Relaxed structures from a DFT study of the reaction Rh(CO)4* → Rh(CO)3* + CO* on Rh(111) precovered with 4.0 O per nm²

They can include metastable forms and reference structures, such as a clean host or a free molecule. Learned potentials proposed many of the starting structures, and made any amorphous part.

A slab (O4Rh64), relaxed in rev-vdW-DF2 with the first 32 atoms held:
68
Lattice="10.7803 0 0 -5.3901 9.336 0 0 0 25" pbc="T T F"
Rh 0 1.556 6
Rh 2.695 1.556 6
Rh 5.39 1.556 6
Rh 8.085 1.556 6
Rh -1.347 3.89 6
Rh 1.347 3.89 6
Rh 4.043 3.89 6
Rh 6.738 3.89 6
Rh -2.695 6.224 6
Rh 0 6.224 6
Rh 2.695 6.224 6
Rh 5.39 6.224 6
Rh -4.043 8.558 6
Rh -1.348 8.558 6
Rh 1.348 8.558 6
Rh 4.043 8.558 6
Rh 1.347 0.778 8.2
Rh 4.043 0.778 8.2
Rh 6.738 0.778 8.2
Rh 9.433 0.778 8.2
Rh 0 3.112 8.2
Rh 2.695 3.112 8.2
Rh 5.39 3.112 8.2
Rh 8.085 3.112 8.2
Rh -1.347 5.446 8.2
Rh 1.347 5.446 8.2
Rh 4.043 5.446 8.2
Rh 6.738 5.446 8.2
Rh -2.695 7.78 8.2
Rh 0 7.78 8.2
Rh 2.695 7.78 8.2
Rh 5.39 7.78 8.2
Rh 5.39 0.002 10.331
Rh 9.422 2.333 10.346
Rh -0.007 4.669 10.347
Rh 2.697 4.669 10.347
Rh 8.075 4.668 10.347
Rh 2.703 0.002 10.365
Rh 8.075 -0.001 10.364
Rh 1.34 2.326 10.365
Rh 4.05 2.343 10.395
Rh 6.738 2.328 10.409
Rh 5.385 4.667 10.353
Rh -1.353 7.007 10.39
Rh 1.355 7.008 10.383
Rh 4.046 7.008 10.399
Rh 6.723 6.999 10.383
Rh 5.387 9.333 10.356
Rh 2.652 1.592 12.519
Rh -1.315 3.923 12.513
Rh 1.293 3.867 12.514
Rh 0.011 6.18 12.513
Rh -4.011 8.58 12.528
Rh 0.024 1.562 12.609
Rh 5.398 1.619 12.598
Rh 8.104 1.603 12.604
Rh 3.996 3.876 12.612
Rh 6.772 3.864 12.613
Rh -2.671 6.247 12.594
Rh 2.668 6.26 12.591
Rh -1.395 8.542 12.607
Rh 1.327 8.526 12.594
Rh 4.037 8.603 12.602
Rh 5.38 6.267 12.706
O 5.357 0.035 13.783
O 6.834 5.411 13.845
O 9.446 0.824 13.856
O 3.926 5.411 13.853
